Relaxed structures from a DFT study of an O vacancy near the interface of amorphous HfO2 on amorphous InGaZn4O7

They can include metastable forms and reference structures, such as a clean host or a free molecule. Learned potentials proposed many of the starting structures, and made any amorphous part.

A periodic cell (Ga11Hf40In11O156Zn44, charge +1, net moment 1 μB), relaxed in r2SCAN:
262
Lattice="11 0 0 0 11 0 0 0 26.5684" pbc="T T T"
O 4.382 8.6 0.137
O 10.962 7.103 0.532
O 2.955 6.454 0.65
In 1.487 2.478 0.863
O 6.769 8.952 0.906
O 9.718 9.479 0.861
Zn 7.325 7.085 1.078
Zn 0.167 10.759 1.051
O 6.165 5.527 1.32
Zn 5.885 1.761 1.428
Zn 2.85 8.342 1.438
O 1.293 4.448 1.476
O 5.152 10.948 1.544
O 1.845 9.928 1.551
In 7.989 10.491 1.572
O 10.862 1.538 2.037
Zn 4.413 5.99 1.974
Zn 3.317 0.017 2.2
Zn 10.184 7.914 2.152
O 7.783 1.401 2.335
O 2.617 1.821 2.505
Zn 5.533 9.11 2.49
O 5.379 3.202 2.589
O 8.892 4.066 2.625
Zn 6.913 4.309 2.667
O 8.436 7.222 2.736
Ga 9.297 2.305 2.78
O 4.227 7.781 2.88
Zn 1.464 5.141 3.226
O 3.44 5.394 3.62
O 0.116 6.497 3.637
O 7.042 9.921 3.581
Zn 0.974 1.785 3.739
In 3.728 3.181 3.758
O 10.23 9.155 3.91
In 9.05 5.65 4.033
O 3.977 10.567 4.066
Zn 5.793 0.2 4.388
Zn 8.203 8.611 4.361
O 9.941 1.822 4.535
O 1.709 3.483 4.461
O 7.104 4.815 4.598
Ga 3.601 7.034 4.597
O 2.177 8.344 4.603
Ga 0.388 7.949 4.756
Zn 10.115 10.884 4.808
O 5.033 2.024 5.048
O 1.241 0.278 5.166
Ga 2.717 10.019 5.213
Zn 6.391 3.302 5.46
O 8.231 7.14 5.596
O 5.026 7.359 5.724
O 10.05 4.897 5.774
Zn 1.064 4.658 5.928
Zn 6.493 6.094 6.021
Zn 9.567 3.019 6.111
O 2.377 6.077 6.27
O 8.986 10.306 6.271
O 6.034 10.81 6.404
O 0.071 7.91 6.572
Ga 1.161 1.375 6.693
Zn 5.378 8.957 6.739
Zn 4.679 1.262 6.777
O 7.78 2.362 6.757
O 5.363 4.493 6.862
O 3.257 9.463 6.936
Ga 7.729 0.434 6.977
O 0.453 3.029 7.001
In 9.454 6.483 7.155
O 2.847 1.128 7.424
Zn 3.721 5.299 7.464
Zn 1.986 7.661 7.542
Zn 10.366 9.519 7.547
O 0.047 0.408 7.808
O 7.662 5.49 7.976
In 6.597 3.624 8.388
O 6.365 8.334 8.355
O 5.229 1.996 8.514
Ga 2.628 10.475 8.492
O 10.712 5.655 8.641
O 7.701 0.21 8.799
Zn 0.66 4.001 8.784
O 1.313 9.151 8.804
O 2.63 4.173 8.875
O 3.455 6.948 8.859
O 9.451 8.159 8.941
Zn 3.323 2.373 9.194
Ga 0.223 1.087 9.52
Zn 4.649 8.37 9.455
Zn 5.757 0.493 9.583
In 6.726 6.444 9.574
O 4.167 10.254 9.608
O 2.026 0.791 9.868
In 7.704 9.315 9.865
O 10.752 2.783 9.998
O 5.334 4.907 10.004
Ga 10.066 6.624 10.029
O 7.359 3.121 10.384
In 3.282 5.526 10.437
O 10.112 -0.001 10.473
Zn 8.199 1.341 10.491
In 0.135 9.172 10.574
O 8.484 6.097 10.874
O 6.086 7.994 10.857
O 4.015 2.197 11.063
O 6.861 10.981 11.131
O 0.435 7.133 11.157
Zn 5.576 3.393 11.362
In 3.381 0.076 11.547
Zn 8.56 4.244 11.505
O 8.983 8.901 11.532
Zn 10.634 2.671 11.939
O 2.113 4.699 12.037
O 1.669 9.812 11.957
O 3.774 6.867 12.101
Zn 2.21 7.997 12.223
Zn 2.639 2.766 12.348
Zn 9.32 10.66 12.333
O 8.997 1.598 12.361
Zn 8.354 7.397 12.562
Ga 5.209 7.979 12.591
O 4.715 9.758 12.576
Zn 0.492 5.654 12.946
O 0.992 1.828 12.968
Zn 6.358 10.837 13.001
O 5.108 4.079 13.144
O 8.204 4.15 13.439
O 6.61 7.072 13.407
O 3.696 0.947 13.481
Zn 3.429 5.166 13.597
O 6.507 1.691 13.805
O 9.693 6.633 13.769
O 1.46 7.209 13.778
Zn 1.066 10.92 13.76
Ga 8.235 2.342 13.942
Zn 6.496 5.123 13.897
O 10.252 9.988 13.889
O 2.908 3.253 14.321
O 7.209 9.633 14.277
Zn 10.79 8.152 14.372
O 10.912 4.285 14.471
Zn 4.088 10.292 14.624
Hf 4.762 2.287 14.675
O 4.555 8.231 14.696
O 2.198 9.755 14.909
Hf 1.11 2.737 14.98
O 9.356 1.543 15.179
Hf 9.28 5.254 15.284
O 3.101 5.778 15.439
Hf 8.791 10.326 15.399
Hf 2.622 7.74 15.453
Hf 6.545 7.864 15.531
O 0.999 0.898 15.625
O 7.28 5.895 15.555
O 4.766 0.731 16.019
O 5.064 3.798 16.033
O 8.19 3.72 16.115
O 8.523 8.321 16.064
O 0.686 7.925 16.17
O 7.558 0.476 16.524
O 10.287 9.979 16.662
O 1.823 3.359 16.778
Hf 1.342 10.3 16.895
O 9.817 6 17.035
O 5.411 6.615 16.986
O 5.916 9.139 17.002
Hf 3.377 4.678 17.138
Hf 8.75 2.078 17.222
O 2.953 8.83 17.189
Hf 6.609 4.73 17.338
Hf 10.162 7.983 17.498
Hf 5.861 0.112 17.652
O 10.241 3.517 18.024
O 1.973 0.732 18.099
Hf 4.515 7.964 18.187
O 10.183 1.031 18.287
O 7.263 2.913 18.294
O 2.989 6.292 18.316
Hf 0.913 2.329 18.503
O 4.906 4.324 18.488
O 7.706 5.826 18.676
O 0.43 9.328 18.663
O 8.777 8.685 18.899
O 7.517 0.345 18.982
O 4.763 9.92 18.971
O 5.118 1.535 19.199
O 2.32 3.852 19.177
Hf 9.574 5.122 19.154
O 0.19 6.721 19.182
Hf 9.355 10.627 19.568
O 5.643 7.436 19.832
Hf 4.201 3.283 20.076
Hf 1.808 5.701 20.073
Hf 7.213 2.026 20.309
Hf 7.672 7.726 20.294
O 8.65 3.651 20.369
Hf 1.128 8.885 20.445
O 0.629 2.044 20.504
Hf 4.383 0.026 20.556
O 2.722 7.587 20.64
O 2.417 10.4 20.585
O 10.933 4.683 20.741
O 8.979 1.145 20.845
O 8.956 6.41 20.924
O 5.903 3.454 21.101
O 10.873 10.404 21.051
O 3.355 1.734 21.173
O 3.549 5.007 21.187
O 8.353 9.536 21.27
O 6.179 0.548 21.43
Hf 10.003 2.767 21.572
Hf 4.691 7.395 21.674
Hf 1.595 0.812 21.853
O 4.708 9.469 21.877
O 10.952 7.989 22.03
O 6.706 8.008 22.16
O 1.39 5.93 22.305
Hf 10.195 5.909 22.465
O 5.74 5.902 22.638
O 7.847 2.554 22.671
Hf 6.582 10.057 22.723
Hf 9.891 9.888 22.847
O 1.706 3.204 22.932
O 10.838 1.167 22.959
Hf 6.529 4.082 22.978
O 1.608 9.716 22.969
Hf 2.917 4.652 23.125
O 10.287 3.956 23.212
O 8.26 5.493 23.435
O 3.566 7.295 23.359
Hf 1.532 7.7 23.447
O 4.605 3.487 23.63
O 8.28 10.898 23.557
O 2.403 0.976 23.774
O 8.835 8.275 23.769
Hf 7.101 7.088 24.088
O 5.713 0.597 24.228
Hf 0.505 2.478 24.512
O 10.95 6.725 24.454
O 6.044 8.898 24.505
Hf 7.742 1.513 24.659
O 10.776 9.684 24.733
O 2.444 5.67 24.841
Hf 4.059 1.883 24.858
Zn 9.115 4.16 24.901
O 7.168 3.58 24.977
Hf 1.837 10.428 24.976
O 9.527 2.095 25.125
O 5.598 6.116 25.254
O 2.143 8.416 25.269
Hf 3.902 7.15 25.464
O 2.373 2.914 25.582
Hf 9.852 8.094 25.627
O 10.955 4.117 25.739
O 3.65 0.024 25.781
O 8.19 6.997 25.896
O 0.818 0.867 26.051
Hf 5.54 10.175 26.07
O 7.26 0.392 26.325
Zn 5.892 4.396 26.265
O 5.097 2.597 26.39
Hf 1.095 5.619 26.408

A periodic cell (Ga11Hf40In11O156Zn44), relaxed in r2SCAN:
262
Lattice="11 0 0 0 11 0 0 0 26.5684" pbc="T T T"
O 4.376 8.599 0.151
O 10.952 7.092 0.531
O 2.947 6.457 0.672
In 1.466 2.473 0.864
O 6.77 8.947 0.906
O 9.72 9.472 0.856
Zn 7.327 7.081 1.081
Zn 0.17 10.748 1.062
O 6.171 5.521 1.319
Zn 5.894 1.756 1.411
O 1.282 4.443 1.484
Zn 2.854 8.338 1.464
O 5.151 10.947 1.529
O 1.848 9.923 1.571
In 7.994 10.487 1.567
O 10.861 1.532 2.041
Zn 4.425 5.996 1.978
Zn 3.322 0.025 2.195
Zn 10.195 7.913 2.152
O 7.791 1.402 2.326
O 2.619 1.825 2.499
Zn 5.535 9.121 2.495
O 5.385 3.2 2.566
O 8.898 4.068 2.631
Zn 6.916 4.308 2.678
O 8.445 7.226 2.733
Ga 9.3 2.306 2.786
O 4.244 7.78 2.893
Zn 1.484 5.152 3.224
O 3.461 5.396 3.623
O 0.134 6.513 3.627
O 7.055 9.929 3.575
Zn 0.983 1.798 3.741
In 3.744 3.181 3.752
O 10.246 9.169 3.905
In 9.06 5.659 4.037
O 4.006 10.577 4.051
Zn 5.819 0.219 4.394
Zn 8.218 8.624 4.357
O 9.956 1.831 4.533
O 1.728 3.494 4.453
O 7.111 4.831 4.6
Ga 3.622 7.03 4.619
O 2.2 8.355 4.599
Ga 0.409 7.964 4.749
Zn 10.139 10.895 4.815
O 5.059 2.043 5.043
O 1.272 0.29 5.155
Ga 2.748 10.031 5.203
Zn 6.414 3.323 5.495
O 8.261 7.157 5.588
O 5.059 7.373 5.728
O 10.075 4.916 5.77
Zn 1.09 4.67 5.925
Zn 9.596 3.035 6.115
Zn 6.524 6.106 6.052
O 2.414 6.091 6.254
O 9.004 10.329 6.273
O 6.067 10.834 6.4
O 0.098 7.924 6.563
Ga 1.199 1.385 6.689
Zn 5.407 8.978 6.746
Zn 4.718 1.291 6.784
O 7.812 2.389 6.757
O 5.393 4.497 6.877
O 3.305 9.487 6.918
Ga 7.755 0.464 6.99
O 0.48 3.037 6.973
In 9.477 6.509 7.156
O 2.884 1.148 7.418
Zn 3.749 5.302 7.469
Zn 2.021 7.67 7.539
Zn 10.383 9.531 7.54
O 0.11 0.391 7.796
O 7.666 5.542 7.955
In 6.636 3.662 8.434
O 6.398 8.369 8.361
O 5.268 2.028 8.51
Ga 2.67 10.491 8.48
O 10.719 5.662 8.636
O 7.733 0.262 8.809
Zn 0.675 4.006 8.777
O 3.495 6.951 8.841
O 1.38 9.148 8.789
O 2.653 4.182 8.852
O 9.488 8.186 8.932
Zn 3.36 2.395 9.212
Ga 0.262 1.073 9.52
Zn 4.666 8.388 9.455
Zn 5.775 0.547 9.617
In 6.736 6.48 9.584
O 4.206 10.272 9.597
O 2.07 0.788 9.866
O 10.8 2.755 9.937
In 7.731 9.363 9.871
O 5.356 4.929 9.999
Ga 10.063 6.618 10.033
O 7.43 3.227 10.424
In 3.315 5.531 10.429
O 10.14 10.968 10.427
Zn 8.221 1.436 10.509
In 0.164 9.171 10.532
O 8.453 6.187 10.866
O 6.079 8.033 10.865
O 6.889 0.029 11.132
O 4.088 2.184 11.057
O 0.453 7.157 11.118
Zn 5.648 3.424 11.384
In 3.389 0.066 11.539
O 8.977 8.933 11.541
Zn 8.817 4.387 11.608
Zn 10.709 2.939 11.914
O 2.196 4.666 12.008
O 1.675 9.803 11.956
O 3.756 6.9 12.083
Zn 2.134 7.947 12.224
O 9.07 1.626 12.325
Zn 9.384 10.707 12.294
Zn 2.688 2.741 12.351
Zn 8.309 7.45 12.571
Ga 5.184 7.995 12.588
O 4.723 9.784 12.595
Zn 0.335 5.495 12.791
O 0.981 1.886 12.951
Zn 6.375 10.843 12.987
O 5.104 4.08 13.154
O 6.571 7.077 13.416
O 3.663 0.969 13.474
O 8.182 4.178 13.517
Zn 3.396 5.174 13.589
Zn 1.052 10.951 13.726
O 6.51 1.693 13.778
O 9.605 6.649 13.802
O 1.396 7.099 13.757
Ga 8.25 2.35 13.857
Zn 6.486 5.129 13.916
O 10.244 9.99 13.874
O 2.92 3.272 14.344
Zn 10.769 8.132 14.306
O 7.17 9.623 14.28
O 10.892 4.289 14.64
Zn 4.068 10.294 14.615
Hf 4.768 2.294 14.661
O 4.511 8.226 14.699
O 2.171 9.755 14.882
Hf 1.115 2.745 14.969
O 9.287 1.55 15.165
Hf 9.267 5.282 15.326
Hf 2.562 7.727 15.408
Hf 8.754 10.353 15.36
O 3.104 5.784 15.451
Hf 6.502 7.861 15.53
O 0.964 0.903 15.606
O 7.244 5.911 15.594
O 4.76 0.723 16
O 5.071 3.784 16.045
O 0.634 7.944 16.14
O 8.48 8.344 16.076
O 8.186 3.777 16.208
O 7.538 0.466 16.546
O 10.243 10.013 16.622
O 1.836 3.334 16.799
Hf 1.302 10.299 16.861
O 5.375 6.59 17.013
O 5.866 9.124 16.999
Hf 3.376 4.659 17.127
O 9.797 6.035 17.121
Hf 8.728 2.086 17.204
O 2.89 8.787 17.177
Hf 6.587 4.727 17.359
Hf 10.093 8.037 17.456
Hf 5.834 0.092 17.651
O 1.939 0.712 18.08
O 10.239 3.525 18.055
Hf 4.457 7.939 18.184
O 10.14 1.041 18.289
O 7.23 2.861 18.31
O 2.969 6.249 18.335
Hf 0.898 2.319 18.504
O 4.88 4.285 18.504
O 0.33 9.39 18.634
O 7.665 5.81 18.734
O 8.736 8.663 18.905
O 7.471 0.28 19.009
O 4.716 9.894 18.956
O 5.077 1.5 19.205
O 2.3 3.809 19.218
Hf 9.547 5.114 19.178
O 0.267 6.839 19.313
Hf 9.34 10.608 19.552
O 5.613 7.426 19.83
Hf 4.175 3.237 20.083
Hf 1.823 5.676 20.091
Hf 7.189 1.983 20.302
Hf 7.642 7.691 20.29
O 8.629 3.63 20.37
Hf 1.051 8.773 20.371
O 0.612 2 20.509
O 2.375 10.316 20.549
O 2.725 7.572 20.64
Hf 4.336 10.972 20.55
O 10.923 4.67 20.735
O 8.962 1.114 20.842
O 8.957 6.4 20.932
O 10.856 10.341 21.044
O 5.883 3.408 21.109
O 3.314 1.671 21.179
O 3.566 5.008 21.19
O 8.329 9.508 21.278
O 6.142 0.515 21.429
Hf 9.99 2.735 21.564
Hf 4.669 7.366 21.667
Hf 1.564 0.716 21.828
O 4.681 9.437 21.887
O 10.934 7.979 22.053
O 6.685 7.98 22.159
O 1.387 5.928 22.312
Hf 10.2 5.886 22.464
O 5.73 5.872 22.647
O 7.844 2.522 22.673
Hf 6.558 10.035 22.718
Hf 9.855 9.856 22.831
O 10.825 1.146 22.942
O 1.728 3.257 22.973
Hf 6.531 4.054 22.971
O 1.634 9.713 22.986
Hf 2.953 4.683 23.142
O 10.286 3.928 23.201
O 8.258 5.47 23.434
O 3.55 7.251 23.363
Hf 1.523 7.705 23.446
O 4.612 3.47 23.635
O 8.258 10.87 23.561
O 2.345 0.989 23.777
O 8.816 8.249 23.771
Hf 7.087 7.061 24.085
O 5.704 0.573 24.229
Hf 0.527 2.459 24.488
O 10.948 6.706 24.459
O 6.022 8.87 24.509
Hf 7.743 1.496 24.653
O 10.768 9.652 24.714
Hf 4.043 1.871 24.849
Zn 9.123 4.131 24.895
O 2.456 5.65 24.877
O 7.169 3.565 24.975
Hf 1.823 10.418 24.98
O 9.53 2.075 25.108
O 5.582 6.102 25.262
O 2.139 8.403 25.272
Hf 3.893 7.148 25.478
O 2.378 2.887 25.604
Hf 9.842 8.073 25.622
O 10.965 4.093 25.738
O 3.641 0.006 25.762
O 8.18 6.977 25.895
O 0.805 0.848 26.058
Hf 5.536 10.165 26.063
O 7.257 0.383 26.323
Zn 5.889 4.382 26.264
O 5.097 2.581 26.373
Hf 1.089 5.607 26.413

A periodic cell (Ga11Hf40In11O156Zn44), relaxed in r2SCAN:
262
Lattice="11 0 0 0 11 0 0 0 26.5684" pbc="T T T"
O 4.376 8.611 0.148
O 10.937 7.108 0.555
O 2.942 6.471 0.663
In 1.454 2.498 0.858
O 6.764 8.961 0.917
O 9.707 9.485 0.877
Zn 7.335 7.1 1.117
Zn 0.148 10.771 1.057
O 6.166 5.542 1.318
Zn 5.887 1.789 1.436
O 1.274 4.467 1.478
Zn 2.85 8.357 1.46
O 1.851 9.955 1.501
O 5.156 10.972 1.535
In 7.98 10.505 1.587
O 10.844 1.56 2.033
Zn 4.415 6.008 1.973
Zn 3.314 0.046 2.176
Zn 10.154 7.912 2.187
O 7.787 1.434 2.313
O 2.611 1.847 2.489
Zn 5.532 9.127 2.506
O 5.387 3.239 2.587
O 8.89 4.119 2.698
Zn 6.915 4.366 2.705
Ga 9.286 2.353 2.784
O 8.411 7.243 2.795
O 4.23 7.793 2.884
Zn 1.455 5.168 3.222
O 3.437 5.412 3.612
O 7.038 9.943 3.587
Zn 0.971 1.828 3.733
In 3.722 3.207 3.744
O 0.097 6.495 3.67
O 10.242 9.159 3.924
O 3.969 10.572 4.034
In 9.034 5.703 4.15
Zn 5.774 0.221 4.385
O 1.703 3.52 4.443
O 9.944 1.869 4.522
Zn 8.194 8.665 4.459
O 7.076 4.882 4.633
Ga 3.608 7.037 4.609
O 2.172 8.34 4.575
Zn 10.125 10.929 4.723
Ga 0.386 7.942 4.789
O 5.017 2.051 5.035
O 1.247 0.285 5.11
Ga 2.713 10.015 5.186
Zn 6.352 3.358 5.473
O 8.278 7.189 5.698
O 5.036 7.375 5.721
Zn 1.036 4.679 5.918
O 10.039 4.955 5.899
Zn 9.547 3.058 6.112
Zn 6.524 6.145 6.115
O 8.892 10.404 6.123
O 2.366 6.083 6.265
O 5.99 10.832 6.389
O 0.083 7.932 6.6
Ga 1.166 1.327 6.67
O 7.751 2.416 6.735
Zn 4.651 1.289 6.766
Zn 5.346 8.975 6.757
Ga 7.669 0.5 6.942
O 0.445 2.977 6.926
O 5.34 4.5 6.872
O 3.248 9.465 6.906
O 2.84 1.109 7.415
In 9.464 6.557 7.385
Zn 10.181 9.571 7.386
Zn 3.702 5.297 7.475
Zn 1.98 7.656 7.557
O 0.127 0.273 7.766
O 7.615 5.518 7.991
In 6.559 3.649 8.413
O 6.333 8.333 8.354
O 5.213 2.01 8.499
Ga 2.624 10.43 8.495
Zn 0.652 3.894 8.691
O 9.362 8.385 8.742
O 7.683 0.266 8.755
O 10.668 5.554 8.825
O 3.483 6.89 8.839
O 2.612 4.143 8.874
O 1.449 9.032 8.909
Zn 3.304 2.347 9.203
Ga 0.243 0.915 9.516
Zn 4.624 8.343 9.451
Zn 5.726 0.529 9.605
In 6.745 6.446 9.641
O 4.184 10.237 9.596
In 7.679 9.341 9.809
O 2.051 0.76 9.853
O 10.738 2.618 9.85
O 5.329 4.896 10.032
In 10.867 8.82 10.31
Zn 8.236 1.334 10.439
O 7.332 3.099 10.391
In 3.272 5.514 10.441
O 10.098 10.829 10.38
Ga 10.319 5.625 10.634
O 8.426 6.084 10.928
O 6.034 7.995 10.865
O 4.039 2.127 11.05
O 6.871 10.982 11.095
O 0.477 7.008 11.18
Zn 5.553 3.359 11.362
O 8.918 8.867 11.507
In 3.322 10.988 11.532
Zn 8.46 4.205 11.577
Zn 10.679 2.903 11.787
O 1.576 9.811 11.958
O 2.192 4.632 12.056
O 3.697 6.885 12.099
Zn 2.059 7.976 12.177
Zn 9.467 10.648 12.234
O 9.077 1.631 12.267
Zn 2.673 2.688 12.358
Zn 8.308 7.368 12.539
Ga 5.152 7.954 12.584
O 4.701 9.748 12.598
O 0.926 1.925 12.915
Zn 6.376 10.781 12.947
Zn 0.535 5.536 13.038
O 5.117 4.038 13.156
O 6.548 7.043 13.416
O 3.641 0.943 13.462
O 8.184 4.113 13.504
Zn 3.449 5.141 13.596
Zn 1.057 10.887 13.68
O 6.51 1.637 13.758
Ga 8.25 2.279 13.844
O 9.598 6.65 13.841
O 1.409 7.162 13.801
Zn 6.485 5.101 13.928
O 10.205 9.984 13.876
Zn 10.751 8.145 14.339
O 7.146 9.599 14.29
O 2.916 3.23 14.354
O 10.911 4.305 14.552
Zn 4.068 10.273 14.601
Hf 4.766 2.251 14.652
O 4.514 8.206 14.717
Hf 1.101 2.712 14.942
O 2.185 9.73 14.901
O 9.303 1.537 15.16
Hf 9.268 5.269 15.336
O 3.092 5.757 15.434
Hf 2.586 7.722 15.444
Hf 8.736 10.333 15.359
O 0.976 0.864 15.545
Hf 6.501 7.849 15.524
O 7.258 5.892 15.583
O 4.754 0.7 15.999
O 5.066 3.76 16.028
O 8.476 8.338 16.088
O 8.187 3.756 16.196
O 0.643 7.962 16.17
O 7.522 0.472 16.525
O 10.234 10.013 16.621
O 1.79 3.329 16.778
Hf 1.298 10.289 16.847
O 5.38 6.582 17.005
O 5.87 9.113 17.004
Hf 3.359 4.629 17.112
O 9.816 6.031 17.106
Hf 8.713 2.07 17.209
O 2.897 8.791 17.209
Hf 6.581 4.713 17.354
Hf 10.092 8.039 17.466
Hf 5.833 0.082 17.652
O 10.228 3.524 18.045
O 1.927 0.72 18.051
Hf 4.469 7.931 18.192
O 10.141 1.043 18.284
O 7.226 2.866 18.311
O 2.963 6.235 18.302
Hf 0.888 2.319 18.502
O 4.872 4.274 18.489
O 0.313 9.407 18.647
O 7.671 5.794 18.71
O 8.73 8.67 18.908
O 7.487 0.297 18.991
O 4.732 9.886 18.969
O 5.076 1.496 19.2
O 2.301 3.807 19.195
Hf 9.542 5.107 19.175
O 0.27 6.853 19.309
Hf 9.352 10.609 19.557
O 5.628 7.422 19.835
Hf 4.174 3.236 20.079
Hf 1.828 5.68 20.073
Hf 7.192 1.987 20.306
Hf 7.648 7.709 20.308
O 8.633 3.632 20.367
Hf 1.054 8.777 20.371
O 0.615 2.001 20.509
O 2.741 7.573 20.607
O 2.378 10.319 20.553
Hf 4.34 10.975 20.553
O 10.929 4.675 20.726
O 8.967 1.119 20.841
O 8.957 6.402 20.926
O 5.882 3.415 21.102
O 10.862 10.346 21.053
O 3.315 1.675 21.178
O 3.554 4.999 21.181
O 8.336 9.516 21.281
O 6.148 0.518 21.425
Hf 9.995 2.739 21.565
Hf 4.672 7.381 21.671
Hf 1.566 0.719 21.836
O 4.684 9.447 21.894
O 10.933 7.986 22.058
O 6.687 7.993 22.171
O 1.388 5.943 22.306
Hf 10.203 5.894 22.46
O 5.726 5.881 22.639
O 7.841 2.535 22.666
Hf 6.56 10.049 22.73
Hf 9.864 9.868 22.846
O 10.825 1.155 22.943
O 1.724 3.261 22.967
Hf 6.527 4.065 22.969
O 1.625 9.722 23.002
Hf 2.946 4.689 23.138
O 10.286 3.942 23.196
O 8.259 5.488 23.435
O 3.547 7.271 23.36
Hf 1.517 7.711 23.46
O 4.609 3.48 23.631
O 8.263 10.889 23.557
O 2.346 0.995 23.784
O 8.814 8.269 23.787
Hf 7.09 7.074 24.099
O 5.709 0.586 24.228
Hf 0.527 2.469 24.489
O 10.942 6.719 24.474
O 6.025 8.884 24.515
Hf 7.741 1.507 24.659
O 10.766 9.668 24.734
Hf 4.045 1.886 24.857
Zn 9.124 4.144 24.891
O 2.445 5.67 24.866
O 7.168 3.578 24.97
Hf 1.826 10.43 25.002
O 9.53 2.093 25.104
O 5.58 6.109 25.257
O 2.134 8.411 25.282
Hf 3.893 7.16 25.478
O 2.382 2.902 25.601
Hf 9.835 8.093 25.644
O 10.968 4.106 25.735
O 3.648 0.024 25.768
O 8.172 6.995 25.914
O 0.798 0.873 26.055
Hf 5.541 10.178 26.073
O 7.271 0.381 26.318
Zn 5.897 4.397 26.27
O 5.104 2.594 26.38
Hf 1.079 5.635 26.411
